Relaxed structures from a DFT study of randomly placed Si atoms on Ta sites in Ta2Si (I4/mcm); 6.2 per 100 lattice sites, or 9% of the Ta sites

They can include metastable forms, forms that only their symmetry keeps from distorting, and reference structures, such as a clean host or a free molecule. Many lattices were held, and may come from another functional. Learned potentials proposed many of the starting structures, and made any amorphous part.

A periodic cell (83 Si and 127 Ta atoms), relaxed in PBEsol with the lattice free:
210
Lattice="-3.071 -3.0598 -12.4162 -3.0479 -15.3359 2.4866 -15.3724 3.0926 2.4794" pbc="T T T"
Si -6.115 -6.16 -11.184
Si -9.17 -3.058 -11.187
Si -3.064 -3.067 -11.17
Si -7.042 -10.118 -10.085
Si -7.049 -16.214 -9.952
Ta -8.249 -13.139 -9.955
Ta -11.295 -8.178 -9.966
Ta -10.184 -5.117 -9.966
Ta -7.048 -4.042 -9.965
Ta -5.193 -14.38 -9.909
Ta -5.18 -8.275 -9.888
Ta -8.206 -7.061 -9.91
Ta -4.041 -5.167 -9.948
Ta -13.249 -4.002 -9.948
Ta -14.371 -0.965 -9.917
Ta -11.197 -2.005 -9.825
Si -9.203 -15.28 -8.709
Si -12.291 -12.249 -8.703
Si -6.146 -12.243 -8.687
Si -15.354 -9.171 -8.698
Si -9.196 -9.16 -8.723
Si -18.453 -6.138 -8.689
Si -12.272 -6.094 -8.707
Si -6.109 -6.148 -8.684
Si -15.359 -3.06 -8.702
Si -3.083 -3.144 -8.667
Si -9.113 -3.047 -8.698
Ta -8.242 -11.252 -7.555
Ta -7.106 -14.38 -7.489
Ta -10.218 -13.21 -7.462
Ta -14.373 -11.248 -7.465
Ta -17.45 -10.157 -7.466
Ta -11.283 -10.158 -7.484
Ta -7.065 -8.273 -7.454
Ta -13.283 -8.172 -7.458
Ta -16.359 -7.081 -7.467
Ta -10.215 -7.109 -7.462
Ta -14.359 -5.113 -7.469
Ta -8.218 -5.141 -7.488
Ta -17.426 -4.052 -7.463
Ta -11.228 -4.017 -7.472
Ta -6.977 -2.089 -7.464
Ta -8.107 -17.328 -7.425
Ta -11.274 -16.302 -7.448
Ta -19.391 -14.34 -7.41
Ta -13.28 -14.332 -7.399
Ta -16.383 -13.242 -7.409
Si -5.206 -10.202 -7.419
Ta -19.432 -8.17 -7.355
Ta -13.307 -2.064 -7.438
Ta -16.377 -1.011 -7.429
Si -10.06 -0.839 -7.413
Ta -4.071 -7.099 -7.311
Ta -5.088 -4.18 -7.324
Si -15.368 -15.296 -6.169
Si -9.215 -15.278 -6.241
Si -6.178 -12.28 -6.224
Si -18.481 -12.24 -6.173
Si -12.298 -12.243 -6.218
Si -15.367 -9.164 -6.216
Si -9.194 -9.186 -6.229
Si -6.205 -6.174 -6.196
Si -18.454 -6.082 -6.184
Si -12.283 -6.088 -6.221
Si -15.351 -3.082 -6.199
Si -9.105 -3.071 -6.217
Si -3.007 -3.08 -6.244
Si -12.31 0.033 -6.21
Si -7.127 -16.054 -5.059
Si -3.728 -5.161 -5.089
Ta -11.198 -2.019 -5.068
Ta -11.272 -14.34 -4.981
Ta -14.393 -13.19 -4.959
Ta -8.2 -13.243 -4.951
Ta -10.208 -11.265 -5.004
Ta -4.088 -11.275 -5.04
Ta -16.377 -11.225 -4.966
Ta -13.291 -10.171 -4.982
Ta -7.111 -10.169 -4.987
Si -5.401 -8.256 -4.954
Ta -17.416 -8.166 -4.967
Ta -11.289 -8.182 -4.983
Ta -14.351 -7.103 -4.959
Ta -8.258 -7.084 -4.95
Ta -10.198 -5.128 -4.977
Ta -17.436 -2.129 -4.971
Ta -5.018 -1.989 -4.977
Ta -14.365 -0.983 -4.953
Ta -8.207 -0.979 -5
Ta -17.465 -14.308 -4.906
Ta -5.158 -14.326 -4.947
Ta -19.435 -10.167 -4.939
Ta -16.364 -5.176 -4.936
Ta -7.048 -4.08 -4.942
Ta -13.247 -4.022 -4.947
Si -16.173 0.837 -4.949
Ta -20.459 -13.314 -4.799
Si -9.189 -15.305 -3.717
Si -12.284 -12.264 -3.748
Si -6.116 -12.263 -3.719
Si -18.405 -12.218 -3.677
Si -15.372 -9.162 -3.711
Si -9.207 -9.195 -3.741
Si -3.188 -9.129 -3.711
Si -6.09 -6.203 -3.705
Si -18.501 -6.117 -3.71
Si -12.269 -6.115 -3.726
Si -15.346 -3.082 -3.728
Si -9.166 -3.068 -3.741
Si -3.008 -3.048 -3.719
Si -12.288 -0.018 -3.733
Ta -5.089 -16.391 -2.566
Ta -2.208 -5.275 -2.594
Ta -5.091 -4.128 -2.61
Ta -13.263 -14.351 -2.523
Ta -7.101 -14.359 -2.453
Ta -10.229 -13.258 -2.486
Ta -4.034 -13.252 -2.456
Ta -8.226 -11.289 -2.516
Ta -14.35 -11.248 -2.495
Ta -11.3 -10.205 -2.52
Ta -5.242 -10.16 -2.494
Ta -13.271 -8.197 -2.485
Ta -10.207 -7.128 -2.46
Ta -14.391 -5.177 -2.503
Ta -8.22 -5.143 -2.454
Ta -17.408 -4.059 -2.513
Ta -11.292 -4.01 -2.511
Ta -7.095 -2.083 -2.491
Ta -16.32 -1.013 -2.502
Ta -10.204 -0.981 -2.521
Si -3.889 -0.785 -2.452
Ta -14.364 1.004 -2.489
Ta -16.314 -13.24 -2.441
Ta -17.454 -10.127 -2.415
Ta -7.256 -8.137 -2.374
Ta -16.461 -7.144 -2.387
Ta -13.328 -2.034 -2.407
Si -4.021 -6.926 -2.034
Si -12.286 -12.267 -1.25
Si -9.275 -9.223 -1.252
Si -3.102 -9.206 -1.273
Si -3.025 -3.138 -1.285
Si -9.204 -3.03 -1.256
Si -6.128 0.04 -1.256
Si -9.184 -15.32 -1.244
Si -6.144 -12.252 -1.245
Si -18.412 -12.244 -1.232
Si -15.351 -9.199 -1.227
Si -12.294 -6.092 -1.248
Si -6.19 -6.085 -1.204
Si -15.4 -3.094 -1.243
Si -12.278 0.034 -1.248
Ta -5.052 -2.015 -0.119
Ta -2.07 -1.05 -0.06
Ta -11.265 -14.337 -0.002
Ta -14.339 -13.26 -0.022
Ta -8.216 -13.198 -0.007
Ta -16.343 -11.295 0.042
Ta -10.225 -11.268 0.006
Ta -4.053 -11.264 -0.042
Ta -13.287 -10.197 0.008
Ta -7.161 -10.15 -0.017
Si -17.573 -8.302 -0.02
Ta -11.354 -8.19 -0.001
Ta -5.089 -8.121 0.036
Ta -2.09 -7.179 0.04
Ta -14.343 -7.118 0.007
Si -8.48 -6.993 -0.006
Ta -16.358 -5.226 -0.02
Ta -10.228 -5.092 -0.011
Ta -4.088 -5.146 0.042
Ta -0.999 -4.13 -0.022
Ta -13.324 -4.031 0.003
Ta -7.108 -3.956 -0.006
Ta -11.284 -2.05 -0.004
Ta -8.208 -0.95 -0.002
Si -14.431 -0.88 -0.007
Ta -16.274 0.952 -0.019
Ta -10.206 1 0.014
Ta -5.095 -14.283 0.08
Si -18.455 -12.263 1.246
Si -6.127 -12.197 1.234
Si -9.274 -9.206 1.233
Si -3.041 -9.234 1.247
Si -12.302 -6.096 1.242
Si -6.17 -6.062 1.23
Si -15.452 -3.104 1.218
Si -9.219 -3.035 1.23
Si -12.291 0.037 1.237
Si -12.285 -12.271 1.251
Si -15.359 -9.208 1.253
Ta -7.237 -8.123 2.354
Ta -16.423 -7.179 2.424
Ta -10.212 -7.113 2.446
Ta -13.372 -2.021 2.385
Ta -7.093 -14.32 2.451
Ta -10.213 -13.26 2.515
Ta -16.329 -13.213 2.465
Ta -14.339 -11.26 2.513
Ta -8.233 -11.267 2.472
Ta -17.436 -10.175 2.494
Ta -11.304 -10.208 2.519
Ta -13.279 -8.204 2.493
Ta -14.399 -5.169 2.505
Ta -11.318 -4.007 2.483
Ta -14.376 0.986 2.473
Si -18.402 -12.255 3.732
Si -15.377 -9.185 3.748
Si -12.274 -12.272 3.764

A periodic cell (83 Si and 127 Ta atoms), relaxed in PBEsol with the lattice free:
210
Lattice="6.1489 -12.2681 4.9555 12.2888 6.1272 -4.9615 3.0708 9.2166 12.4326" pbc="T T T"
Si 12.301 6.114 -3.718
Ta 13.252 2.052 -2.524
Ta 11.277 4.052 -2.468
Si 12.276 0 -1.255
Si 9.199 3.062 -1.219
Si 12.302 6.131 -1.222
Ta 17.452 -4.069 -0.01
Ta 13.295 -2.055 0.004
Ta 16.352 -0.988 -0.014
Ta 2.089 0.987 -0.012
Ta 8.224 0.98 0.03
Ta 14.363 1.01 -0.037
Ta 5.156 2.14 0.04
Ta 11.284 2.07 -0.007
Ta 7.137 4.095 0.032
Ta 13.276 4.056 -0.006
Ta 10.22 5.14 0.037
Ta 14.332 7.133 0.036
Ta 10.269 -1.04 0.086
Ta 11.235 8.159 0.12
Si 3.963 -0.751 0.155
Si 12.295 -6.113 1.241
Si 3.055 -3.071 1.218
Si 9.218 -3.095 1.249
Si 15.377 -3.062 1.242
Si 12.319 0.016 1.237
Si 15.342 3.067 1.231
Si 6.12 0.048 1.267
Si 9.205 3.051 1.263
Si 12.295 6.113 1.277
Ta 7.075 -3.978 2.448
Si 11.506 -2.19 2.434
Si 10.009 7.002 2.433
Ta 11.307 -8.174 2.505
Ta 8.21 -7.12 2.46
Ta 14.369 -7.104 2.501
Ta 4.019 -5.158 2.467
Ta 10.213 -5.179 2.484
Ta 16.388 -5.136 2.507
Ta 13.3 -4.046 2.488
Ta 17.446 -2.08 2.496
Ta 5.041 -1.951 2.485
Ta 8.095 -1.081 2.463
Ta 2.103 -0.986 2.457
Ta 14.405 -0.978 2.49
Ta 10.177 0.94 2.497
Ta 16.367 0.999 2.478
Ta 0.982 2.073 2.49
Ta 7.127 2.103 2.519
Ta 13.297 2.066 2.493
Ta 11.297 4.009 2.479
Ta 5.119 4.083 2.524
Ta 8.212 5.141 2.519
Ta 14.391 5.16 2.495
Ta 4.111 1.085 2.597
Ta 13.339 8.172 2.599
Si 9.217 -9.194 3.714
Si 6.134 -6.1 3.699
Si 12.304 -6.096 3.747
Si 3.043 -3.076 3.687
Si 9.215 -3.093 3.684
Si 15.371 -3.062 3.744
Si 12.313 0.019 3.727
Si 9.208 3.063 3.742
Si 15.411 3.089 3.707
Si 12.282 6.094 3.722
Si 6.158 0.022 3.768
Si 3.043 3.112 3.762
Si 6.144 6.147 3.767
Si 15.365 9.142 3.774
Si 14.554 6.951 4.741
Si 5.245 2.271 4.812
Ta 7.13 -8.198 4.937
Ta 5.143 -4.052 4.95
Ta 11.276 -4.018 4.946
Ta 10.275 -1.057 4.872
Si 3.783 -0.914 4.893
Ta 8.253 7.164 4.944
Ta 11.232 8.183 4.879
Ta 10.217 -7.12 4.977
Ta 8.196 -5.148 4.956
Ta 14.379 -5.114 5.013
Si 7.114 -2.359 5.033
Ta 19.412 -2.116 4.996
Ta 13.274 -2.047 4.951
Ta 16.354 -0.975 4.972
Ta 8.307 0.953 4.957
Ta 14.375 1.031 4.989
Ta 11.294 2.102 4.974
Ta 17.463 2.074 4.962
Ta 13.311 4.025 4.967
Ta 7.111 4.05 5.014
Ta 10.217 5.152 4.952
Ta 16.375 5.162 4.951
Ta 4.115 5.147 5.102
Ta 13.298 10.223 5.103
Ta 14.37 13.207 5.055
Si 6.172 0.08 6.134
Si 9.201 -9.206 6.215
Si 6.131 -6.133 6.193
Si 12.282 -6.1 6.228
Si 9.233 -3.098 6.209
Si 15.328 -3.024 6.231
Si 12.278 0.011 6.206
Si 18.451 -0.02 6.226
Si 3.1 3.067 6.232
Si 9.203 3.072 6.217
Si 15.392 3.111 6.209
Si 12.306 6.142 6.186
Si 15.379 9.125 6.232
Si 9.249 9.221 6.236
Si 12.262 12.303 6.24
Si 6.211 6.144 6.253
Ta 5.143 -1.996 7.295
Ta 8.166 -1.052 7.34
Ta 4.123 1.011 7.347
Ta 8.213 -7.122 7.438
Ta 7.114 -4.056 7.436
Ta 10.204 0.981 7.449
Ta 16.364 1.015 7.442
Ta 7.094 2.144 7.449
Ta 13.294 2.097 7.444
Ta 14.425 5.251 7.403
Ta 13.239 8.221 7.375
Ta 10.217 -5.143 7.489
Ta 13.233 -4.011 7.471
Ta 17.449 -2.08 7.485
Ta 11.248 -2.025 7.503
Ta 14.354 -0.964 7.472
Ta 19.46 2.043 7.458
Ta 17.484 4.023 7.452
Ta 11.287 4.088 7.455
Ta 2.078 5.12 7.511
Ta 8.307 5.183 7.481
Ta 4.076 7.084 7.462
Ta 10.24 7.141 7.476
Ta 7.183 8.23 7.478
Ta 11.314 10.204 7.488
Si 14.452 11.425 7.491
Si 5.181 3.935 7.596
Si 16.359 7.006 7.583
Si 6.157 -6.14 8.699
Si 9.204 -3.084 8.684
Si 15.337 -3.027 8.699
Si 6.163 0.01 8.653
Si 12.282 0.031 8.715
Si 18.436 -0.012 8.712
Si 9.213 3.067 8.694
Si 15.367 3.116 8.676
Si 18.482 6.104 8.699
Si 6.202 6.161 8.714
Si 12.309 6.184 8.699
Si 9.238 9.215 8.736
Si 15.347 9.2 8.652
Si 12.275 12.319 8.724
Si 9.959 -0.845 9.534
Ta 8.246 -5.149 9.925
Ta 7.156 -2.101 9.897
Ta 16.333 -0.958 9.948
Ta 8.235 0.978 9.92
Ta 14.36 1.036 9.936
Ta 17.43 2.085 9.925
Ta 19.454 4.048 9.948
Ta 7.098 4.05 9.901
Ta 13.302 4.099 9.909
Ta 4.091 5.072 9.877
Ta 10.207 5.17 9.927
Ta 16.379 5.176 9.919
Ta 14.379 7.16 9.942
Ta 17.386 8.162 9.88
Ta 7.151 10.236 9.937
Ta 13.297 10.239 9.89
Ta 11.327 -4.065 9.98
Ta 13.334 -2.035 9.994
Ta 5.133 2.02 9.983
Ta 11.319 2.123 9.954
Ta 5.156 8.208 9.956
Ta 10.193 11.316 9.959
Ta 8.204 7.2 10.104
Ta 11.247 8.208 10.071
Si 9.263 -3.045 11.181
Si 6.17 -0.033 11.16
Si 12.247 -0.011 11.185
Si 9.193 3.074 11.166
Si 15.361 3.113 11.177
Si 6.106 6.15 11.193
Si 12.32 6.132 11.175
Si 18.447 6.153 11.179
Si 9.184 9.277 11.242
Si 10.174 6.812 12.311
Ta 8.217 -1.008 12.416
Ta 14.406 -0.943 12.431
Ta 16.36 1.036 12.437
Ta 10.211 1.052 12.422
Ta 7.136 2.066 12.417
Ta 13.294 2.086 12.418
Ta 19.418 2.136 12.43
Ta 5.177 4.056 12.399
Ta 11.269 4.056 12.412
Ta 17.435 4.095 12.429
Ta 8.205 5.122 12.397
Ta 4.009 7.094 12.427
Ta 14.36 5.183 12.453
Si 11.465 -2.278 12.633
Si 9.22 -3.129 13.668
Si 12.318 0.028 13.658
Si 9.195 3.098 13.655
Ta 10.263 -1.044 14.809
Ta 8.262 1.003 14.917
Si 9.235 -3.066 16.149

A periodic cell (83 Si and 127 Ta atoms), relaxed in PBEsol with the lattice free:
210
Lattice="6.1279 6.1363 -9.9124 12.3115 -6.1915 4.9564 -3.0262 -15.3708 -7.4297" pbc="T T T"
Si 3.003 -9.267 -16.097
Ta 4.13 -7.222 -15.016
Ta 8.235 -11.349 -14.854
Ta 5.059 -10.297 -14.935
Si 6.165 -6.173 -13.665
Si 6.14 -12.276 -13.602
Si 9.251 -9.257 -13.635
Si 3.054 -9.22 -13.636
Si 8.44 -13.143 -12.656
Si 3.896 -11.499 -12.376
Ta 10.241 -11.341 -12.357
Ta 7.154 -10.189 -12.392
Ta 5.165 -8.219 -12.422
Ta 8.246 -7.18 -12.397
Ta 2.176 -7.1 -12.413
Ta 4.117 -5.143 -12.398
Ta 7.179 -4.11 -12.381
Ta 11.305 -14.422 -12.31
Ta 0.893 -10.129 -12.321
Ta 5.239 -2.091 -12.347
Si 6.258 -12.389 -11.195
Si 12.344 -12.308 -11.152
Si 3.073 -9.199 -11.184
Si 9.248 -9.247 -11.154
Si 6.175 -6.179 -11.156
Si 9.235 -3.142 -11.154
Si 0.055 -12.309 -11.107
Si 3.138 -3.078 -11.139
Si 6.13 0.021 -11.128
Ta 5.134 -10.276 -10.064
Ta 4.096 -13.267 -9.967
Ta 14.476 -11.352 -9.977
Ta 2.17 -11.31 -9.981
Ta 8.307 -11.335 -9.965
Ta 11.392 -10.205 -9.956
Ta 0.991 -8.202 -9.969
Ta 13.286 -14.384 -9.879
Ta 10.227 -7.196 -9.885
Ta 4.054 -7.1 -9.941
Ta 8.257 -5.241 -9.877
Ta 5.205 -4.061 -9.914
Ta 11.299 -4.103 -9.924
Si 7.068 -2.215 -9.915
Ta 10.212 -1.051 -9.91
Ta 4.03 -0.96 -9.937
Ta 8.227 0.905 -9.858
Si 6.868 3.862 -9.868
Ta 11.288 -16.393 -9.832
Ta 10.343 -13.358 -9.794
Ta 7.208 -8.233 -9.835
Ta 13.391 -8.216 -9.819
Ta 2.077 -5.08 -9.779
Ta 5.061 2.037 -9.806
Si 7.094 -14.757 -9.552
Si 3.145 -15.372 -8.684
Si 0.098 -12.286 -8.708
Si 6.182 -12.301 -8.739
Si 12.409 -12.255 -8.692
Si 9.314 -9.297 -8.684
Si 15.46 -9.276 -8.674
Si 3.093 -9.208 -8.718
Si 6.148 -6.152 -8.677
Si 12.303 -6.15 -8.661
Si 9.248 -3.136 -8.668
Si 3.093 -3.015 -8.668
Si 6.1 -0.014 -8.657
Si 9.186 3.021 -8.666
Si 9.305 -15.452 -8.587
Ta 8.222 -13.34 -7.568
Si -0.574 -14.483 -7.459
Ta 5.243 -14.39 -7.48
Si 11.504 -14.351 -7.493
Ta 4.124 -11.28 -7.477
Ta 1.015 -10.221 -7.504
Ta 7.179 -10.223 -7.493
Ta 5.155 -8.242 -7.472
Ta 2.068 -7.15 -7.463
Si 8.429 -7.091 -7.458
Ta 7.137 -4.033 -7.471
Ta 8.194 -1.053 -7.531
Ta 2.16 -13.308 -7.439
Ta 10.298 -11.358 -7.425
Ta 13.385 -10.235 -7.414
Ta 11.403 -8.26 -7.429
Si 14.524 -7.056 -7.43
Ta 10.224 -5.199 -7.418
Ta 16.364 -5.197 -7.415
Ta 4.073 -5.134 -7.447
Ta 13.282 -4.061 -7.41
Ta 5.166 -2.105 -7.45
Ta 11.303 -2.109 -7.408
Ta 14.352 -1.058 -7.427
Si 3.924 0.917 -7.398
Ta 7.098 2.11 -7.423
Ta 5.059 4.079 -7.357
Ta 7.276 -16.47 -7.272
Ta 10.234 1.009 -7.332
Ta 10.242 -17.505 -7.167
Si 3.163 -15.397 -6.194
Si 9.313 -15.341 -6.181
Si 0.058 -12.285 -6.24
Si 6.194 -12.293 -6.239
Si 12.418 -12.274 -6.195
Si 9.309 -9.291 -6.214
Si 3.09 -9.214 -6.227
Si 12.31 -6.153 -6.183
Si 6.144 -6.141 -6.225
Si 9.224 -3.099 -6.194
Si 15.346 -3.123 -6.16
Si 3.085 -3.038 -6.2
Si 6.157 -0.028 -6.203
Si 12.293 -0.03 -6.168
Ta 10.303 -13.284 -5.104
Ta 7.229 -8.207 -5.08
Ta 1.018 -14.421 -5.004
Ta 7.191 -14.358 -5.016
Ta 4.116 -13.306 -4.975
Ta 8.28 -11.358 -4.973
Ta 2.121 -11.296 -4.984
Ta -0.957 -10.232 -5.02
Ta 5.193 -10.216 -4.968
Ta 13.385 -8.209 -5.03
Ta 10.215 -7.182 -4.981
Ta 4.051 -7.119 -4.96
Ta 8.22 -5.185 -4.999
Ta 2.037 -5.096 -5.018
Ta 7.151 -2.102 -4.965
Ta 4.091 -0.994 -4.961
Ta 8.215 0.94 -4.998
Ta 5.066 2.021 -5.033
Si 8.391 -17.938 -4.926
Ta 5.213 -16.408 -4.935
Si 11.464 -16.164 -4.883
Ta 11.392 -10.223 -4.894
Ta 1.016 -8.228 -4.948
Ta 14.348 -5.172 -4.919
Ta 5.155 -4.081 -4.948
Ta 11.291 -4.104 -4.92
Ta 13.26 -2.078 -4.922
Ta 10.203 -1.064 -4.933
Ta 16.267 -1.024 -4.94
Ta 10.362 -19.659 -4.809
Si 9.275 -15.301 -3.754
Si 6.175 -18.521 -3.69
Si 6.186 -12.328 -3.737
Si 12.298 -12.333 -3.717
Si 9.236 -9.266 -3.738
Si 3.1 -9.22 -3.733
Si 6.157 -6.19 -3.745
Si 12.288 -6.208 -3.7
Si 0.032 -6.134 -3.699
Si 3.079 -3.061 -3.7
Si 9.218 -3.125 -3.702
Si 15.298 -3.091 -3.664
Si 6.161 -0.004 -3.728
Si 12.222 0.012 -3.662
Ta 10.304 -17.401 -2.683
Ta 7.268 -16.444 -2.621
Ta 8.27 -19.476 -2.475
Ta 5.228 -14.425 -2.465
Ta 11.329 -14.389 -2.495
Ta 8.243 -13.306 -2.454
Ta 10.198 -11.351 -2.494
Ta 4.107 -11.322 -2.511
Ta 7.16 -10.254 -2.496
Ta 5.182 -8.264 -2.504
Ta 11.318 -8.289 -2.487
Ta 8.223 -7.194 -2.504
Ta 14.411 -7.114 -2.471
Ta 4.072 -5.184 -2.509
Ta 7.137 -4.118 -2.488
Ta 5.167 -2.099 -2.47
Ta 8.226 -1.038 -2.473
Ta 4.053 0.952 -2.474
Si 13.177 -10.101 -2.429
Ta 2.059 -7.197 -2.396
Ta 10.21 -5.203 -2.443
Ta 1.012 -4.055 -2.442
Ta 13.214 -4.108 -2.433
Ta 11.304 -2.127 -2.424
Ta 2.012 -1.075 -2.314
Si 9.264 -15.397 -1.274
Si 6.165 -12.33 -1.232
Si 12.297 -12.345 -1.243
Si 9.237 -9.272 -1.243
Si 6.141 -6.186 -1.243
Si 12.307 -6.211 -1.211
Si 3.085 -3.135 -1.203
Si 9.226 -3.106 -1.212
Si 15.27 -3.087 -1.172
Ta 10.261 -13.341 0.039
Ta 8.245 -11.348 0.028
Ta 11.325 -10.274 -0.016
Ta 7.169 -8.255 0.005
Ta 13.326 -8.284 0.008
Ta 10.228 -7.2 0.013
Ta 8.212 -5.199 -0.003
Ta 14.388 -5.209 0.039
Ta 5.154 -4.107 0.024
Ta 7.146 -2.111 -0.006
Ta 4.162 -1.047 0.006
Ta 11.313 -4.128 0.05
Si 9.249 -9.268 1.25
Si 6.14 -6.178 1.253
Si 12.313 -6.232 1.278
Si 9.2 -3.154 1.256
Ta 11.302 -8.292 2.527
Ta 10.214 -5.232 2.496
Ta 7.148 -4.106 2.496
Si 12.249 -6.243 3.777

A periodic cell (70 Si and 140 Ta atoms), relaxed in PBEsol with the lattice free:
210
Lattice="-3.0676 -3.0631 -12.5861 -3.0676 -15.3287 2.5206 -15.3307 3.0634 2.5154" pbc="T T T"
Si -6.134 -6.129 -11.327
Si -9.199 -3.063 -11.328
Si -3.067 -3.063 -11.328
Ta -7.132 -16.323 -10.066
Ta -8.204 -13.256 -10.066
Ta -10.196 -11.266 -10.068
Ta -7.132 -10.192 -10.067
Ta -11.271 -8.2 -10.069
Ta -5.139 -8.2 -10.068
Ta -8.204 -7.125 -10.068
Ta -10.196 -5.135 -10.069
Ta -4.063 -5.134 -10.069
Ta -13.264 -4.061 -10.069
Ta -7.131 -4.061 -10.069
Ta -11.271 -2.069 -10.07
Ta -5.138 -2.069 -10.07
Ta -14.336 -0.995 -10.07
Si -9.201 -15.326 -8.808
Si -12.266 -12.261 -8.809
Si -6.134 -12.26 -8.809
Si -15.332 -9.196 -8.81
Si -9.2 -9.195 -8.809
Si -18.398 -6.131 -8.811
Si -12.266 -6.13 -8.81
Si -6.133 -6.129 -8.81
Si -15.332 -3.065 -8.811
Si -9.2 -3.064 -8.811
Si -3.067 -3.063 -8.81
Ta -19.395 -14.333 -7.551
Ta -13.263 -14.332 -7.55
Ta -16.331 -13.259 -7.55
Ta -20.47 -11.268 -7.551
Ta -14.338 -11.267 -7.551
Ta -8.205 -11.266 -7.55
Ta -17.402 -10.192 -7.551
Ta -11.27 -10.191 -7.55
Ta -19.394 -8.202 -7.552
Ta -13.262 -8.201 -7.551
Ta -7.13 -8.2 -7.551
Ta -16.33 -7.128 -7.551
Ta -10.198 -7.127 -7.551
Ta -4.065 -7.126 -7.55
Ta -14.337 -5.136 -7.552
Ta -8.205 -5.135 -7.552
Ta -17.402 -4.061 -7.552
Ta -11.27 -4.06 -7.551
Ta -5.137 -4.06 -7.551
Ta -13.262 -2.07 -7.553
Ta -7.129 -2.069 -7.552
Ta -16.329 -0.997 -7.553
Ta -10.197 -0.996 -7.552
Ta -11.271 -16.323 -7.549
Ta -7.13 -14.332 -7.55
Ta -10.198 -13.258 -7.55
Ta -5.138 -10.191 -7.55
Si -15.333 -15.328 -6.292
Si -9.2 -15.327 -6.291
Si -18.399 -12.262 -6.292
Si -12.266 -12.262 -6.291
Si -6.134 -12.261 -6.291
Si -15.332 -9.196 -6.293
Si -9.2 -9.196 -6.292
Si -18.398 -6.131 -6.293
Si -12.266 -6.13 -6.293
Si -6.134 -6.13 -6.292
Si -15.331 -3.065 -6.294
Si -9.199 -3.064 -6.294
Si -3.066 -3.064 -6.293
Si -12.265 0.001 -6.294
Ta -7.132 -16.324 -5.031
Ta -17.404 -14.333 -5.033
Ta -11.271 -14.333 -5.033
Ta -5.139 -14.332 -5.032
Ta -20.469 -13.259 -5.033
Ta -14.336 -13.258 -5.033
Ta -8.204 -13.257 -5.032
Ta -16.328 -11.268 -5.034
Ta -10.196 -11.267 -5.033
Ta -4.063 -11.266 -5.033
Ta -19.396 -10.194 -5.034
Ta -13.264 -10.194 -5.033
Ta -7.131 -10.193 -5.033
Ta -17.403 -8.202 -5.034
Ta -11.271 -8.201 -5.034
Ta -5.139 -8.201 -5.033
Ta -14.336 -7.127 -5.034
Ta -8.204 -7.126 -5.033
Ta -16.328 -5.136 -5.035
Ta -10.195 -5.136 -5.035
Ta -4.063 -5.135 -5.034
Ta -13.263 -4.063 -5.034
Ta -7.131 -4.062 -5.034
Ta -17.403 -2.071 -5.036
Ta -11.27 -2.07 -5.035
Ta -5.138 -2.07 -5.035
Ta -14.335 -0.996 -5.035
Ta -8.203 -0.995 -5.035
Ta -16.327 0.995 -5.037
Si -9.2 -15.327 -3.773
Si -18.398 -12.263 -3.775
Si -12.266 -12.262 -3.775
Si -6.133 -12.262 -3.774
Si -15.332 -9.197 -3.775
Si -9.2 -9.196 -3.774
Si -3.067 -9.195 -3.774
Si -18.398 -6.132 -3.776
Si -12.265 -6.131 -3.776
Si -6.133 -6.13 -3.775
Si -15.332 -3.066 -3.776
Si -9.199 -3.065 -3.776
Si -3.067 -3.065 -3.775
Si -12.265 0 -3.777
Ta -5.138 -16.323 -2.514
Ta -13.262 -14.333 -2.516
Ta -7.13 -14.333 -2.515
Ta -16.33 -13.26 -2.516
Ta -10.198 -13.259 -2.515
Ta -4.065 -13.259 -2.514
Ta -14.337 -11.268 -2.516
Ta -8.205 -11.267 -2.516
Ta -17.402 -10.193 -2.516
Ta -11.27 -10.193 -2.516
Ta -5.137 -10.192 -2.515
Ta -13.262 -8.202 -2.517
Ta -7.129 -8.202 -2.516
Ta -16.33 -7.129 -2.517
Ta -10.197 -7.128 -2.516
Ta -4.065 -7.128 -2.516
Ta -14.337 -5.137 -2.518
Ta -8.204 -5.136 -2.517
Ta -2.072 -5.136 -2.516
Ta -17.401 -4.062 -2.517
Ta -11.269 -4.061 -2.517
Ta -5.137 -4.061 -2.516
Ta -13.261 -2.071 -2.518
Ta -7.129 -2.07 -2.518
Ta -0.996 -2.07 -2.517
Ta -16.329 -0.998 -2.518
Ta -10.197 -0.997 -2.518
Ta -4.064 -0.997 -2.517
Ta -14.336 0.994 -2.519
Si -9.2 -15.328 -1.256
Si -18.399 -12.263 -1.257
Si -12.266 -12.263 -1.257
Si -6.134 -12.262 -1.256
Si -15.332 -9.198 -1.258
Si -9.199 -9.197 -1.258
Si -3.067 -9.196 -1.257
Si -12.265 -6.132 -1.258
Si -6.133 -6.131 -1.258
Si -15.331 -3.066 -1.259
Si -9.199 -3.066 -1.259
Si -3.066 -3.065 -1.259
Si -12.265 0 -1.26
Si -6.132 0 -1.259
Ta -11.271 -14.334 0.002
Ta -5.139 -14.333 0.003
Ta -14.336 -13.259 0.002
Ta -8.203 -13.258 0.003
Ta -16.328 -11.269 0.001
Ta -10.196 -11.268 0.001
Ta -4.063 -11.267 0.002
Ta -13.264 -10.195 0.001
Ta -7.131 -10.194 0.002
Ta -17.403 -8.203 0
Ta -11.271 -8.203 0.001
Ta -5.138 -8.202 0.001
Ta -14.335 -7.128 0.001
Ta -8.203 -7.127 0.001
Ta -2.07 -7.126 0.002
Ta -16.327 -5.138 0
Ta -10.195 -5.137 0
Ta -4.062 -5.136 0.001
Ta -13.263 -4.064 0
Ta -7.13 -4.063 0.001
Ta -0.998 -4.062 0.001
Ta -11.27 -2.071 -0.001
Ta -5.137 -2.071 0
Ta -14.335 -0.997 0
Ta -8.202 -0.996 0
Ta -2.07 -0.996 0.001
Ta -10.194 0.994 -0.001
Si -18.398 -12.264 1.26
Si -12.266 -12.263 1.26
Si -6.133 -12.263 1.261
Si -15.332 -9.198 1.26
Si -9.199 -9.198 1.26
Si -3.067 -9.197 1.261
Si -12.265 -6.132 1.259
Si -6.133 -6.131 1.259
Si -15.331 -3.067 1.258
Si -9.199 -3.066 1.259
Si -12.264 -0.001 1.257
Ta -7.129 -14.334 2.52
Ta -16.33 -13.261 2.519
Ta -10.197 -13.261 2.52
Ta -14.337 -11.269 2.518
Ta -8.204 -11.269 2.519
Ta -17.402 -10.194 2.519
Ta -11.269 -10.194 2.519
Ta -13.261 -8.203 2.518
Ta -16.329 -7.13 2.518
Ta -10.197 -7.13 2.518
Ta -14.336 -5.138 2.517
Ta -11.269 -4.063 2.518
Ta -13.261 -2.072 2.516
Ta -14.336 0.993 2.516
Si -18.398 -12.265 3.777
Si -12.266 -12.264 3.778
Si -15.331 -9.199 3.776
